Relaxed structures from a DFT study of As on Si's site at the quadruple Shockley stacking fault (4,4) on (0001) in SiC (P63mc); 4H polytype

They can include metastable forms, forms that only their symmetry keeps from distorting, and reference structures, such as a clean host or a free molecule. Many lattices were held, and may come from another functional. Learned potentials proposed many of the starting structures, and made any amorphous part.

A periodic cell with the fault and a point defect at one site (1 As, 144 C and 143 Si atoms, charge +1), relaxed in r2SCAN:
288
Lattice="9.2277 -5.3276 0 0 10.6552 0 0 0 30.1986" pbc="T T T"
Si 4.614 -2.665 0.013
Si 7.69 -2.665 0.013
Si 0 -0.001 0.013
Si 3.076 -0.001 0.013
Si 6.152 -0.001 0.013
Si 1.538 2.663 0.013
Si 4.614 2.663 0.013
Si 7.69 2.663 0.013
Si 0 5.327 0.013
Si 3.076 5.327 0.013
Si 6.152 5.327 0.013
Si 1.538 7.991 0.013
C 4.614 -2.665 1.901
C 7.69 -2.665 1.901
C 0 -0.001 1.901
C 3.076 -0.001 1.901
C 6.152 -0.001 1.902
C 1.538 2.663 1.901
C 4.614 2.663 1.901
C 7.69 2.663 1.901
C 0 5.327 1.901
C 3.076 5.327 1.901
C 6.152 5.327 1.901
C 1.538 7.99 1.901
Si 6.152 -3.553 2.527
Si 1.538 -0.889 2.528
Si 4.614 -0.889 2.527
Si 7.69 -0.889 2.528
Si 0 1.775 2.528
Si 3.076 1.775 2.527
Si 6.152 1.775 2.528
Si 1.538 4.439 2.528
Si 4.614 4.439 2.528
Si 7.69 4.439 2.528
Si 0 7.103 2.527
Si 3.076 7.103 2.528
C 6.152 -3.553 4.412
C 1.538 -0.889 4.412
C 4.614 -0.889 4.412
C 7.69 -0.889 4.412
C 0 1.775 4.412
C 3.076 1.775 4.412
C 6.152 1.775 4.412
C 1.538 4.439 4.412
C 4.614 4.439 4.412
C 7.69 4.439 4.412
C 0 7.103 4.412
C 3.076 7.103 4.412
Si 7.69 -4.441 5.043
Si 3.076 -1.777 5.043
Si 6.152 -1.777 5.043
Si 1.538 0.887 5.043
Si 4.614 0.887 5.043
Si 7.69 0.887 5.043
Si 0 3.551 5.043
Si 3.076 3.551 5.043
Si 6.152 3.551 5.043
Si 1.538 6.215 5.043
Si 4.614 6.215 5.043
Si 0 8.878 5.043
C 7.69 -4.44 6.936
C 3.076 -1.777 6.935
C 6.152 -1.777 6.935
C 1.538 0.887 6.936
C 4.614 0.887 6.935
C 7.69 0.887 6.936
C 0 3.551 6.935
C 3.076 3.551 6.935
C 6.152 3.551 6.936
C 1.538 6.215 6.935
C 4.614 6.215 6.936
C 0 8.879 6.935
Si 6.152 -3.553 7.557
Si 1.538 -0.889 7.558
Si 4.614 -0.889 7.557
Si 7.69 -0.889 7.557
Si 0 1.775 7.558
Si 3.076 1.775 7.557
Si 6.152 1.775 7.558
Si 1.538 4.439 7.557
Si 4.614 4.439 7.558
Si 7.69 4.439 7.558
Si 0 7.103 7.557
Si 3.076 7.103 7.557
C 6.153 -3.552 9.447
C 1.539 -0.888 9.447
C 4.615 -0.889 9.447
C 7.69 -0.888 9.447
C 0.001 1.775 9.447
C 3.076 1.775 9.447
C 6.152 1.775 9.447
C 1.538 4.439 9.447
C 4.614 4.439 9.447
C 7.69 4.439 9.447
C 0.001 7.103 9.447
C 3.077 7.103 9.447
Si 4.615 -2.665 10.069
Si 7.69 -2.664 10.069
Si 0.001 -0.001 10.069
Si 3.077 -0.001 10.069
Si 6.152 0 10.069
Si 1.539 2.663 10.069
Si 4.614 2.663 10.069
Si 7.69 2.663 10.069
Si 0.001 5.327 10.069
Si 3.076 5.327 10.069
Si 6.152 5.327 10.069
Si 1.539 7.991 10.069
C 4.615 -2.665 11.961
C 7.691 -2.664 11.961
C 0.001 -0.001 11.961
C 3.077 -0.001 11.961
C 6.153 0 11.961
C 1.539 2.663 11.961
C 4.614 2.663 11.961
C 7.69 2.663 11.961
C 0.001 5.327 11.961
C 3.077 5.327 11.961
C 6.153 5.327 11.961
C 1.539 7.991 11.961
Si 7.69 -4.44 12.58
Si 3.077 -1.777 12.58
Si 6.153 -1.776 12.58
Si 1.539 0.888 12.579
Si 4.615 0.887 12.58
Si 7.69 0.887 12.58
Si 0.001 3.552 12.58
Si 3.077 3.551 12.58
Si 6.152 3.551 12.58
Si 1.539 6.215 12.58
Si 4.614 6.215 12.58
Si 0.001 8.878 12.58
C 7.69 -4.44 14.474
C 3.077 -1.777 14.474
C 6.152 -1.776 14.474
C 1.539 0.888 14.474
C 4.615 0.887 14.474
C 7.69 0.887 14.474
C 0.001 3.552 14.474
C 3.077 3.552 14.474
C 6.152 3.551 14.474
C 1.539 6.214 14.474
C 4.614 6.215 14.474
C 0.001 8.878 14.474
Si 6.15 -3.551 15.094
Si 1.54 -0.889 15.093
Si 4.615 -0.888 15.098
Si 7.69 -0.889 15.098
Si 0.001 1.777 15.093
Si 3.079 1.776 15.094
Si 6.153 1.775 15.098
Si 1.539 4.439 15.098
Si 4.615 4.439 15.098
Si 7.689 4.438 15.093
Si 0.001 7.1 15.094
Si 3.076 7.103 15.098
C 6.149 -3.551 16.996
C 1.54 -0.889 16.996
C 4.614 -0.888 16.997
C 7.69 -0.889 16.997
C 0.001 1.777 16.996
C 3.08 1.777 16.996
C 6.153 1.775 16.997
C 1.539 4.439 16.997
C 4.615 4.439 16.997
C 7.689 4.438 16.997
C 0.001 7.099 16.996
C 3.076 7.103 16.997
Si 7.685 -4.437 17.587
Si 3.08 -1.779 17.616
Si 6.152 -1.774 17.616
Si 1.544 0.89 17.587
Si 4.617 0.886 17.616
Si 7.688 0.886 17.616
Si 6.149 3.549 17.616
Si 0.001 3.555 17.616
Si 3.077 3.554 17.616
Si 1.541 6.213 17.616
Si 4.612 6.214 17.616
Si 0.001 8.873 17.587
C 7.656 -4.42 19.495
C 3.078 -1.777 19.509
C 6.15 -1.775 19.508
C 1.573 0.907 19.494
C 4.616 0.889 19.508
C 7.691 0.885 19.508
C 0.001 3.553 19.509
C 3.079 3.552 19.508
C 6.151 3.55 19.509
C 1.538 6.212 19.508
C 4.612 6.217 19.508
C 0.001 8.839 19.495
Si 4.617 -2.666 20.142
Si 7.686 -2.635 20.146
As 0.001 -0.001 20.139
Si 3.104 -0.011 20.146
Si 6.152 0 20.141
Si 7.667 2.645 20.146
Si 1.543 2.692 20.146
Si 4.612 2.662 20.142
Si 0.001 5.33 20.142
Si 3.077 5.327 20.141
Si 6.125 5.316 20.146
Si 1.562 7.973 20.146
C 4.615 -2.665 22.026
C 7.69 -2.663 22.026
C 3.077 -0.001 22.026
C 6.152 0 22.025
C 1.539 2.664 22.026
C 4.613 2.663 22.026
C 7.69 2.663 22.026
C 0 5.328 22.026
C 3.076 5.327 22.025
C 6.151 5.327 22.026
C 1.539 7.99 22.026
C 0 0 22.068
Si 6.15 -3.551 22.661
Si 1.562 -0.902 22.674
Si 4.619 -0.89 22.661
Si 7.69 -0.883 22.661
Si 0 1.803 22.674
Si 3.079 1.777 22.661
Si 6.148 1.773 22.661
Si 1.539 4.444 22.661
Si 4.61 4.437 22.661
Si 7.667 4.426 22.674
Si 0 7.101 22.661
Si 3.081 7.1 22.661
C 6.152 -3.552 24.54
C 1.538 -0.888 24.544
C 4.614 -0.888 24.54
C 7.69 -0.888 24.54
C 0 1.775 24.544
C 3.076 1.775 24.54
C 6.152 1.775 24.54
C 1.538 4.439 24.54
C 4.614 4.439 24.54
C 7.69 4.439 24.544
C 0 7.103 24.54
C 3.076 7.103 24.54
Si 7.688 -4.439 25.181
Si 3.079 -1.778 25.181
Si 6.152 -1.776 25.179
Si 1.541 0.889 25.181
Si 4.615 0.887 25.179
Si 7.69 0.888 25.179
Si 6.149 3.549 25.181
Si 0 3.555 25.181
Si 3.076 3.552 25.179
Si 1.539 6.215 25.179
Si 4.614 6.215 25.179
Si 0 8.876 25.181
C 7.69 -4.44 27.065
C 3.076 -1.776 27.066
C 6.152 -1.776 27.065
C 1.538 0.887 27.065
C 4.614 0.887 27.065
C 7.69 0.887 27.065
C 0 3.551 27.066
C 3.076 3.551 27.065
C 6.152 3.551 27.066
C 1.538 6.215 27.065
C 4.614 6.215 27.065
C 0 8.879 27.065
Si 6.152 -3.552 27.696
Si 1.538 -0.889 27.696
Si 4.615 -0.888 27.696
Si 7.69 -0.888 27.696
Si 0 1.775 27.696
Si 3.077 1.776 27.696
Si 6.152 1.775 27.696
Si 1.539 4.439 27.696
Si 4.614 4.439 27.696
Si 7.69 4.439 27.696
Si 0 7.102 27.696
Si 3.076 7.102 27.696
C 6.152 -3.553 29.576
C 1.538 -0.889 29.576
C 4.614 -0.889 29.576
C 7.69 -0.889 29.576
C 0 1.775 29.576
C 3.076 1.775 29.576
C 6.152 1.775 29.576
C 1.538 4.439 29.576
C 4.614 4.439 29.576
C 7.69 4.439 29.576
C 0 7.103 29.576
C 3.076 7.103 29.576

A periodic cell with the fault and a point defect at one site (1 As, 144 C and 143 Si atoms, charge +1), relaxed in r2SCAN:
288
Lattice="9.2277 -5.3276 0 0 10.6552 0 0 0 30.1986" pbc="T T T"
Si 7.687 -2.663 -0.002
Si 6.153 -0.001 -0.002
Si 9.225 0.001 -0.002
Si 7.692 2.665 -0.002
Si 3.076 5.329 -0.001
Si 6.154 5.329 -0.002
Si 9.226 5.326 -0.002
Si 1.537 7.988 -0.002
Si 4.614 7.988 -0.002
C 7.688 -2.663 1.896
C 3.076 -0.037 1.887
C 6.153 -0.001 1.898
C 9.226 0 1.896
C 1.506 2.682 1.887
C 4.645 2.682 1.887
C 7.691 2.665 1.896
C 3.076 5.328 1.898
C 6.154 5.328 1.896
C 1.539 7.989 1.896
C 4.613 7.989 1.896
C -0.001 10.655 1.898
Si 6.152 -3.552 2.526
Si 9.201 -3.563 2.533
Si 4.637 -0.906 2.533
Si 7.692 -0.89 2.528
As 3.076 1.776 2.531
Si 6.179 1.765 2.533
Si 7.687 4.438 2.528
Si 1.534 4.468 2.533
Si 4.618 4.468 2.533
Si 0 7.103 2.526
Si 3.076 7.106 2.528
Si 1.515 9.749 2.533
C 6.152 -3.552 4.41
C 9.227 -3.552 4.412
C 4.614 -0.889 4.412
C 7.69 -0.888 4.411
C 6.153 1.776 4.412
C 1.538 4.44 4.412
C 4.614 4.441 4.412
C 7.689 4.439 4.411
C 0 7.103 4.41
C 3.076 7.104 4.411
C 1.537 9.767 4.412
C 3.076 1.776 4.456
Si 6.156 -1.779 5.052
Si 9.225 -1.774 5.053
Si 1.514 0.874 5.065
Si 4.637 0.874 5.066
Si 7.694 0.886 5.052
Si 9.224 3.549 5.052
Si 3.076 3.579 5.066
Si 6.154 3.553 5.052
Si 1.537 6.22 5.052
Si 4.614 6.221 5.052
Si 7.685 6.214 5.052
Si 3.076 8.877 5.052
C 7.69 -4.44 6.937
C 3.076 -1.776 6.938
C 6.152 -1.776 6.937
C 1.538 0.888 6.941
C 4.614 0.888 6.941
C 7.69 0.888 6.938
C 0 3.552 6.938
C 3.076 3.552 6.941
C 6.152 3.552 6.938
C 1.538 6.215 6.938
C 4.614 6.215 6.938
C 0 8.879 6.938
Si 6.152 -3.552 7.57
Si 9.225 -3.55 7.572
Si 4.614 -0.891 7.572
Si 7.689 -0.888 7.57
Si 3.076 1.776 7.574
Si 6.155 1.777 7.572
Si 1.535 4.441 7.573
Si 4.617 4.441 7.572
Si 7.69 4.44 7.57
Si 0 7.103 7.57
Si 3.076 7.103 7.57
Si 1.538 9.764 7.572
C 6.152 -3.552 9.45
C 1.538 -0.888 9.451
C 4.614 -0.888 9.451
C 7.69 -0.888 9.45
C 0 1.776 9.451
C 3.076 1.776 9.451
C 6.152 1.776 9.451
C 1.538 4.44 9.451
C 4.614 4.44 9.451
C 7.69 4.44 9.45
C 0 7.104 9.45
C 3.076 7.103 9.45
Si 4.614 -2.665 10.083
Si 7.689 -2.664 10.083
Si 0 0 10.083
Si 3.076 -0.001 10.083
Si 6.152 0 10.083
Si 1.537 2.664 10.083
Si 4.614 2.664 10.083
Si 7.69 2.664 10.083
Si -0.001 5.328 10.083
Si 3.076 5.328 10.083
Si 6.152 5.328 10.083
Si 1.538 7.991 10.083
C 4.614 -2.664 11.964
C 7.69 -2.664 11.964
C 0 0 11.964
C 3.076 0 11.964
C 6.152 0 11.964
C 1.538 2.664 11.964
C 4.614 2.664 11.964
C 7.69 2.664 11.964
C 0 5.327 11.964
C 3.076 5.327 11.964
C 6.152 5.327 11.964
C 1.538 7.991 11.964
Si 7.69 -4.44 12.594
Si 3.076 -1.776 12.594
Si 6.152 -1.776 12.594
Si 1.538 0.888 12.594
Si 4.614 0.888 12.594
Si 7.69 0.888 12.594
Si 0 3.552 12.594
Si 3.076 3.552 12.594
Si 6.152 3.552 12.594
Si 1.538 6.215 12.594
Si 4.614 6.215 12.594
Si 0 8.879 12.594
C 7.69 -4.44 14.477
C 3.076 -1.776 14.477
C 6.152 -1.776 14.477
C 1.538 0.888 14.476
C 4.614 0.888 14.476
C 7.69 0.888 14.477
C 0 3.552 14.477
C 3.076 3.552 14.477
C 6.152 3.552 14.477
C 1.538 6.215 14.477
C 4.614 6.215 14.477
C 0 8.879 14.477
Si 6.152 -3.552 15.109
Si 1.538 -0.888 15.109
Si 4.614 -0.888 15.109
Si 7.69 -0.888 15.109
Si 0 1.776 15.109
Si 3.076 1.776 15.109
Si 6.152 1.776 15.109
Si 1.538 4.44 15.109
Si 4.614 4.439 15.109
Si 7.69 4.44 15.109
Si 0 7.103 15.109
Si 3.076 7.103 15.109
C 6.152 -3.552 17
C 1.538 -0.888 17
C 4.614 -0.888 17
C 7.69 -0.888 17
C 0 1.776 17
C 3.076 1.776 17
C 6.152 1.776 17
C 1.538 4.44 17
C 4.614 4.44 17
C 7.69 4.44 17
C 0 7.103 17
C 3.076 7.104 17
Si 7.69 -4.44 17.624
Si 3.076 -1.776 17.624
Si 6.152 -1.776 17.624
Si 1.538 0.888 17.624
Si 4.614 0.888 17.624
Si 7.69 0.888 17.624
Si 0 3.552 17.624
Si 3.076 3.552 17.624
Si 6.152 3.552 17.624
Si 1.538 6.216 17.624
Si 4.614 6.216 17.624
Si 0 8.879 17.624
C 7.69 -4.44 19.511
C 3.076 -1.776 19.511
C 6.152 -1.776 19.511
C 1.538 0.888 19.511
C 4.614 0.888 19.511
C 7.69 0.888 19.511
C 0 3.552 19.511
C 3.076 3.552 19.511
C 6.152 3.552 19.511
C 1.538 6.216 19.511
C 4.614 6.216 19.511
C 0 8.879 19.511
Si 4.614 -2.664 20.135
Si 7.69 -2.664 20.135
Si 0 0 20.135
Si 3.076 0 20.135
Si 6.152 0 20.135
Si 1.538 2.664 20.135
Si 4.614 2.664 20.135
Si 7.69 2.664 20.135
Si 0 5.328 20.135
Si 3.076 5.328 20.135
Si 6.152 5.328 20.135
Si 1.538 7.992 20.135
C 4.614 -2.664 22.025
C 7.69 -2.664 22.025
C 0 0 22.025
C 3.076 0 22.025
C 6.152 0 22.025
C 1.538 2.664 22.025
C 4.614 2.664 22.025
C 7.689 2.663 22.025
C 0 5.327 22.025
C 3.076 5.327 22.025
C 6.151 5.327 22.025
C 1.538 7.991 22.025
Si 6.152 -3.552 22.646
Si 1.538 -0.888 22.646
Si 4.614 -0.888 22.646
Si 7.69 -0.888 22.646
Si 0 1.775 22.646
Si 3.076 1.776 22.646
Si 6.151 1.776 22.646
Si 1.538 4.439 22.646
Si 4.614 4.439 22.646
Si 7.689 4.439 22.646
Si 0 7.103 22.646
Si 3.076 7.103 22.646
C 6.152 -3.552 24.537
C 1.537 -0.889 24.538
C 4.614 -0.888 24.538
C 7.69 -0.889 24.537
C 0 1.775 24.538
C 3.076 1.775 24.538
C 6.151 1.775 24.538
C 1.538 4.439 24.538
C 4.613 4.439 24.538
C 7.689 4.439 24.537
C 0 7.103 24.537
C 3.076 7.103 24.537
Si 3.076 -1.777 25.162
Si 6.152 -1.777 25.162
Si 1.538 0.887 25.162
Si 4.614 0.887 25.162
Si 7.69 0.887 25.162
Si 0 3.551 25.162
Si 3.076 3.551 25.162
Si 6.152 3.551 25.162
Si 1.538 6.215 25.162
Si 4.614 6.215 25.162
Si 7.689 6.215 25.162
Si -0.001 8.879 25.162
C 3.076 -1.777 27.06
C 6.152 -1.777 27.06
C 1.537 0.887 27.062
C 4.614 0.887 27.062
C 7.69 0.887 27.06
C 0 3.551 27.06
C 3.076 3.551 27.062
C 6.152 3.551 27.061
C 9.227 3.551 27.06
C 1.538 6.216 27.06
C 4.613 6.216 27.06
C 7.689 6.214 27.06
Si 6.151 -3.552 27.677
Si 9.225 -3.553 27.674
Si 4.615 -0.89 27.674
Si 7.689 -0.889 27.677
Si 3.076 1.775 27.673
Si 6.154 1.775 27.675
Si 1.537 4.441 27.674
Si 4.614 4.441 27.674
Si 7.69 4.439 27.678
Si 0 7.103 27.677
Si 3.076 7.103 27.678
Si 1.536 9.765 27.675
C 6.152 -3.552 29.571
C 9.225 -3.553 29.57
C 4.615 -0.89 29.57
C 7.689 -0.888 29.571
C 3.076 1.776 29.579
C 6.154 1.775 29.57
C 1.537 4.442 29.57
C 4.615 4.442 29.57
C 7.69 4.44 29.572
C 0 7.103 29.571
C 3.076 7.103 29.572
C 1.536 9.765 29.57
Si 3.076 -0.009 30.172
Si 1.53 2.668 30.172
Si 4.621 2.668 30.172

A periodic cell with the fault and a point defect at one site (1 As, 144 C and 143 Si atoms, charge +1), relaxed in r2SCAN:
288
Lattice="9.2277 -5.3276 0 0 10.6552 0 0 0 30.1986" pbc="T T T"
Si 4.612 -2.662 0.011
Si 7.668 -2.644 0.016
As 0 0.001 0.007
Si 3.103 0.011 0.016
Si 6.152 0.001 0.01
Si 7.685 2.636 0.016
Si 1.56 2.683 0.016
Si 4.616 2.666 0.011
Si 0 5.326 0.011
Si 3.076 5.328 0.01
Si 6.125 5.338 0.016
Si 1.543 7.964 0.016
C 4.615 -2.663 1.901
C 7.689 -2.663 1.901
C 0 0.001 1.943
C 3.077 0.001 1.901
C 6.152 0.001 1.9
C 1.539 2.665 1.901
C 4.614 2.664 1.901
C 7.69 2.663 1.901
C 0 5.329 1.901
C 3.076 5.328 1.9
C 6.151 5.329 1.901
C 1.538 7.991 1.901
Si 6.15 -3.55 2.536
Si 1.562 -0.901 2.547
Si 4.618 -0.889 2.534
Si 7.69 -0.882 2.534
Si 0 1.804 2.547
Si 3.079 1.778 2.536
Si 6.148 1.774 2.534
Si 1.539 4.445 2.534
Si 4.61 4.438 2.534
Si 7.667 4.427 2.547
Si 0 7.101 2.536
Si 3.08 7.101 2.534
C 6.152 -3.551 4.414
C 1.538 -0.887 4.417
C 4.614 -0.887 4.413
C 7.69 -0.888 4.413
C 0.001 1.776 4.417
C 3.077 1.776 4.414
C 6.152 1.776 4.413
C 1.539 4.44 4.413
C 4.614 4.44 4.413
C 7.69 4.44 4.416
C 0.001 7.104 4.414
C 3.077 7.104 4.413
Si 7.688 -4.438 5.054
Si 3.08 -1.777 5.054
Si 6.152 -1.775 5.052
Si 1.541 0.89 5.054
Si 4.615 0.888 5.052
Si 7.69 0.888 5.052
Si 0.001 3.556 5.054
Si 3.076 3.553 5.052
Si 6.149 3.55 5.054
Si 1.539 6.216 5.052
Si 4.614 6.216 5.052
Si 0.001 8.877 5.054
C 7.69 -4.439 6.938
C 3.077 -1.775 6.938
C 6.153 -1.776 6.938
C 1.539 0.888 6.938
C 4.615 0.888 6.938
C 7.69 0.888 6.938
C 0.001 3.552 6.938
C 3.077 3.552 6.938
C 6.152 3.552 6.938
C 1.539 6.216 6.938
C 4.615 6.216 6.938
C 0.001 8.88 6.938
Si 6.152 -3.551 7.569
Si 1.539 -0.888 7.569
Si 4.615 -0.887 7.569
Si 7.69 -0.887 7.569
Si 0.001 1.776 7.569
Si 3.077 1.777 7.569
Si 6.153 1.776 7.569
Si 1.539 4.44 7.569
Si 4.614 4.44 7.569
Si 7.69 4.44 7.569
Si 0.001 7.103 7.569
Si 3.077 7.103 7.569
C 6.153 -3.551 9.45
C 1.539 -0.888 9.45
C 4.615 -0.888 9.45
C 7.691 -0.888 9.45
C 0.001 1.776 9.45
C 3.077 1.776 9.45
C 6.153 1.776 9.45
C 1.539 4.44 9.45
C 4.615 4.44 9.45
C 7.691 4.44 9.45
C 0.001 7.104 9.45
C 3.077 7.104 9.45
Si 4.615 -2.663 10.08
Si 7.691 -2.663 10.08
Si 0.001 0 10.08
Si 3.077 0 10.08
Si 6.153 0 10.08
Si 1.539 2.664 10.08
Si 4.615 2.664 10.08
Si 7.691 2.664 10.08
Si 0.001 5.328 10.08
Si 3.077 5.328 10.08
Si 6.153 5.328 10.08
Si 1.539 7.992 10.08
C 4.615 -2.664 11.964
C 7.691 -2.664 11.963
C 0.001 0 11.963
C 3.077 0 11.964
C 6.153 0 11.964
C 1.539 2.664 11.964
C 4.615 2.664 11.964
C 7.691 2.664 11.964
C 0.001 5.328 11.964
C 3.077 5.328 11.964
C 6.153 5.328 11.963
C 1.539 7.991 11.964
Si 7.691 -4.44 12.591
Si 3.077 -1.776 12.591
Si 6.153 -1.776 12.591
Si 1.539 0.888 12.591
Si 4.615 0.888 12.591
Si 7.691 0.888 12.591
Si 0.001 3.552 12.591
Si 3.077 3.552 12.591
Si 6.153 3.552 12.591
Si 1.539 6.215 12.591
Si 4.615 6.215 12.591
Si 0.001 8.879 12.591
C 7.691 -4.44 14.476
C 3.077 -1.776 14.476
C 6.153 -1.776 14.476
C 1.539 0.888 14.476
C 4.615 0.888 14.476
C 7.691 0.888 14.476
C 0.001 3.552 14.476
C 3.077 3.552 14.476
C 6.153 3.552 14.476
C 1.539 6.215 14.476
C 4.615 6.215 14.476
C 0.001 8.879 14.476
Si 6.153 -3.552 15.106
Si 1.539 -0.888 15.106
Si 4.615 -0.888 15.107
Si 7.691 -0.888 15.106
Si 0.001 1.776 15.106
Si 3.077 1.776 15.107
Si 6.153 1.776 15.106
Si 1.539 4.44 15.107
Si 4.615 4.44 15.106
Si 7.691 4.44 15.107
Si 0.001 7.103 15.106
Si 3.077 7.103 15.107
C 6.152 -3.552 16.999
C 1.539 -0.888 16.999
C 4.615 -0.888 16.999
C 7.69 -0.888 16.999
C 0.001 1.776 16.999
C 3.077 1.776 16.999
C 6.153 1.776 16.999
C 1.539 4.44 16.999
C 4.615 4.44 16.999
C 7.69 4.44 16.999
C 0.001 7.104 16.999
C 3.077 7.104 16.999
Si 7.69 -4.439 17.621
Si 3.077 -1.776 17.621
Si 6.153 -1.776 17.621
Si 1.539 0.888 17.621
Si 4.615 0.888 17.621
Si 7.69 0.888 17.621
Si 0.001 3.552 17.621
Si 3.077 3.552 17.621
Si 6.152 3.552 17.621
Si 1.539 6.216 17.621
Si 4.615 6.216 17.621
Si 0.001 8.879 17.621
C 7.69 -4.439 19.51
C 3.076 -1.775 19.51
C 6.152 -1.775 19.51
C 1.539 0.888 19.51
C 4.615 0.888 19.51
C 7.69 0.888 19.51
C 0.001 3.552 19.51
C 3.076 3.552 19.51
C 6.152 3.552 19.51
C 1.538 6.216 19.51
C 4.614 6.216 19.51
C 0.001 8.88 19.51
Si 4.614 -2.663 20.132
Si 7.69 -2.663 20.132
Si 0.001 0.001 20.132
Si 3.077 0 20.132
Si 6.152 0.001 20.132
Si 1.539 2.664 20.132
Si 4.615 2.664 20.132
Si 7.69 2.664 20.132
Si 0.001 5.328 20.132
Si 3.076 5.328 20.132
Si 6.152 5.328 20.132
Si 1.539 7.992 20.132
C 4.614 -2.663 22.024
C 7.69 -2.663 22.024
C 0 0.001 22.025
C 3.076 0.001 22.024
C 6.152 0.001 22.024
C 1.538 2.664 22.024
C 4.614 2.664 22.024
C 7.69 2.664 22.024
C 0 5.328 22.024
C 3.076 5.328 22.024
C 6.152 5.328 22.024
C 1.538 7.992 22.024
Si 6.152 -3.551 22.643
Si 1.538 -0.888 22.643
Si 4.614 -0.887 22.644
Si 7.69 -0.887 22.644
Si 0 1.777 22.643
Si 3.076 1.777 22.643
Si 6.152 1.776 22.644
Si 1.538 4.441 22.644
Si 4.614 4.44 22.644
Si 7.689 4.44 22.643
Si 0 7.104 22.643
Si 3.076 7.104 22.644
C 6.151 -3.55 24.537
C 1.538 -0.887 24.537
C 4.614 -0.887 24.537
C 7.689 -0.887 24.537
C 0 1.777 24.537
C 3.076 1.777 24.537
C 6.151 1.776 24.537
C 1.538 4.441 24.537
C 4.613 4.441 24.537
C 7.689 4.44 24.537
C 0 7.104 24.537
C 3.076 7.104 24.537
Si 7.688 -4.438 25.156
Si 3.078 -1.776 25.158
Si 6.152 -1.775 25.162
Si 1.539 0.89 25.156
Si 4.614 0.889 25.161
Si 7.689 0.889 25.161
Si 0 3.555 25.158
Si 3.075 3.553 25.161
Si 6.149 3.551 25.158
Si 1.538 6.217 25.161
Si 4.614 6.216 25.161
Si 0 8.879 25.156
C 7.688 -4.438 27.06
C 3.079 -1.777 27.06
C 6.152 -1.775 27.061
C 1.539 0.889 27.06
C 4.613 0.889 27.061
C 7.689 0.889 27.061
C 0 3.557 27.06
C 3.075 3.553 27.061
C 6.148 3.551 27.06
C 1.538 6.217 27.061
C 4.614 6.216 27.061
C 0 8.879 27.06
Si 1.543 -0.89 27.65
Si 0 1.783 27.65
Si 7.684 4.438 27.65
Si 6.148 -3.549 27.68
Si 4.616 -0.886 27.679
Si 7.688 -0.885 27.679
Si 3.079 1.779 27.68
Si 6.151 1.775 27.679
Si 1.54 4.442 27.679
Si 4.611 4.442 27.679
Si 0 7.101 27.68
Si 3.076 7.102 27.679
C 6.151 -3.551 29.573
C 1.573 -0.907 29.556
C 4.616 -0.889 29.571
C 7.69 -0.884 29.571
C 0 1.817 29.556
C 3.076 1.777 29.573
C 6.149 1.776 29.571
C 1.537 4.443 29.571
C 4.612 4.439 29.571
C 7.655 4.421 29.556
C 0 7.104 29.573
C 3.078 7.103 29.571
